Relaxed structures: CoAl(110) on Ti-ended Ti3AlC2(0001) (312 MAX structure)

The metal film is strained to fit the substrate, and the learned potential PET-MAD placed it. DFT then relaxed the substrate's upper half and the film's two nearest planes, with the rest of the film rigid.

The interface (26 Al, 20 C, 16 Co and 30 Ti atoms), relaxed in r2SCAN+rVV10:
92
Lattice="4.5959 -2.6534 0 1.532 7.9603 0 0 0 35.7519" pbc="T T F"
Al 0 0 5.5
Al 3.064 0 5.5
Al 1.532 2.653 5.5
Al 4.596 2.653 5.5
Al 3.064 5.307 5.5
Ti 3.064 -1.769 7.735
Ti 1.532 0.884 7.735
Ti 4.596 0.884 7.735
Ti 3.064 3.538 7.735
Ti 1.532 6.191 7.735
C 1.532 -0.884 8.824
C 4.596 -0.884 8.824
C 3.064 1.769 8.824
C 1.532 4.423 8.824
C 4.596 4.423 8.824
Ti 0 0 10.104
Ti 3.064 0 10.104
Ti 1.532 2.653 10.104
Ti 4.596 2.653 10.104
Ti 3.064 5.307 10.104
C 3.064 -1.769 11.401
C 1.532 0.884 11.401
C 4.596 0.884 11.401
C 3.064 3.538 11.401
C 1.532 6.191 11.401
Ti 1.532 -0.884 12.473
Ti 4.596 -0.884 12.473
Ti 3.064 1.769 12.473
Ti 1.532 4.423 12.473
Ti 4.596 4.423 12.473
Al 4.592 -2.649 14.765
Al 3.057 0.002 14.765
Al 1.527 2.657 14.766
Al 4.591 2.659 14.766
Al 3.058 5.31 14.765
Ti 4.583 4.428 17.049
Ti 3.05 7.079 17.05
Ti 4.584 -0.881 17.05
Ti 3.05 1.773 17.051
Ti 1.52 4.426 17.051
C 1.517 0.889 18.13
C 4.582 0.889 18.127
C 3.049 3.543 18.13
C 1.518 6.197 18.129
C 4.581 6.195 18.13
Ti 4.582 -2.645 19.418
Ti 3.045 0.003 19.408
Ti 1.518 2.658 19.419
Ti 4.581 2.662 19.408
Ti 3.046 5.309 19.419
C 4.578 -0.88 20.699
C 3.049 1.773 20.721
C 1.516 4.43 20.699
C 4.581 4.437 20.712
C 3.04 7.076 20.711
Ti 4.561 0.902 21.745
Ti 3.046 -1.719 21.788
Ti 1.51 0.866 21.801
Ti 3.066 3.558 21.802
Ti 1.477 6.177 21.786
Co 3.357 -0.615 24.055
Co 1.025 0.689 24.128
Al 3.161 1.691 24.123
Co 5.256 2.674 24.052
Co 2.958 4.04 24.131
Al 0.89 3 24.195
Al 5.082 4.978 24.172
Al 2.807 6.342 24.174
Al 4.492 -1.29 26.175
Al 2.206 0.032 26.162
Co 4.305 1.03 26.219
Co 2.015 2.352 26.204
Al 4.12 3.346 26.161
Al 1.811 4.681 26.175
Co 3.929 5.676 26.217
Co 1.625 6.993 26.217
Co 3.35 -0.631 28.237
Co 1.052 0.696 28.237
Al 3.159 1.691 28.237
Co 5.265 2.686 28.237
Al 0.861 3.018 28.237
Co 2.967 4.013 28.237
Al 5.074 5.008 28.237
Al 2.776 6.335 28.237
Al 4.499 -1.294 30.23
Al 2.201 0.033 30.23
Co 4.308 1.028 30.23
Co 2.01 2.355 30.23
Al 4.116 3.349 30.23
Al 1.818 4.676 30.23
Co 3.925 5.671 30.23
Co 1.627 6.998 30.23

The substrate's slab alone (10 Al, 20 C and 30 Ti atoms), relaxed in r2SCAN+rVV10:
60
Lattice="4.5959 -2.6534 0 1.532 7.9603 0 0 0 35.7519" pbc="T T F"
Al 0 0 5.5
Al 3.064 0 5.5
Al 1.532 2.653 5.5
Al 4.596 2.653 5.5
Al 3.064 5.307 5.5
Ti 3.064 -1.769 7.735
Ti 1.532 0.884 7.735
Ti 4.596 0.884 7.735
Ti 3.064 3.538 7.735
Ti 1.532 6.191 7.735
C 1.532 -0.884 8.824
C 4.596 -0.884 8.824
C 3.064 1.769 8.824
C 1.532 4.423 8.824
C 4.596 4.423 8.824
Ti 0 0 10.104
Ti 3.064 0 10.104
Ti 1.532 2.653 10.104
Ti 4.596 2.653 10.104
Ti 3.064 5.307 10.104
C 3.064 -1.769 11.401
C 1.532 0.884 11.401
C 4.596 0.884 11.401
C 3.064 3.538 11.401
C 1.532 6.191 11.401
Ti 1.532 -0.884 12.473
Ti 4.596 -0.884 12.473
Ti 3.064 1.769 12.473
Ti 1.532 4.423 12.473
Ti 4.596 4.423 12.473
Al 0 0 14.757
Al 3.064 0 14.757
Al 1.532 2.653 14.757
Al 4.596 2.653 14.757
Al 3.064 5.307 14.757
Ti 1.532 -0.884 17.043
Ti 4.596 -0.884 17.043
Ti 3.064 1.769 17.043
Ti 1.532 4.423 17.043
Ti 4.596 4.423 17.043
C 3.064 -1.769 18.118
C 1.532 0.885 18.118
C 4.596 0.885 18.118
C 3.064 3.538 18.118
C 1.532 6.192 18.118
Ti 0 0 19.396
Ti 3.064 0 19.396
Ti 1.532 2.654 19.396
Ti 4.596 2.654 19.396
Ti 3.064 5.307 19.396
C 1.532 -0.884 20.725
C 4.596 -0.884 20.725
C 3.064 1.769 20.725
C 1.532 4.423 20.725
C 4.596 4.423 20.725
Ti 3.064 -1.769 21.748
Ti 1.532 0.884 21.748
Ti 4.596 0.884 21.748
Ti 3.064 3.538 21.748
Ti 1.532 6.191 21.748

The strained film alone (16 Al and 16 Co atoms), relaxed in r2SCAN+rVV10:
32
Lattice="4.5959 -2.6534 0 1.532 7.9603 0 0 0 35.7519" pbc="T T F"
Al 3.118 1.716 23.722
Al 0.82 3.043 23.722
Al 5.033 5.033 23.722
Al 2.735 6.36 23.722
Co 3.309 -0.605 23.995
Co 1.011 0.721 23.995
Co 5.224 2.711 23.995
Co 2.926 4.038 23.995
Al 4.457 -1.27 25.935
Al 2.159 0.057 25.935
Co 4.266 1.052 25.945
Co 1.968 2.378 25.945
Al 4.074 3.373 25.935
Al 1.777 4.7 25.935
Co 3.883 5.695 25.945
Co 1.585 7.022 25.945
Co 3.308 -0.608 27.974
Co 1.01 0.719 27.974
Al 3.116 1.714 27.974
Co 5.223 2.709 27.974
Al 0.818 3.041 27.974
Co 2.925 4.036 27.974
Al 5.031 5.031 27.974
Al 2.733 6.358 27.974
Al 4.457 -1.271 29.967
Al 2.159 0.056 29.967
Co 4.265 1.051 29.967
Co 1.967 2.377 29.967
Al 4.074 3.372 29.967
Al 1.776 4.699 29.967
Co 3.882 5.694 29.967
Co 1.584 7.021 29.967
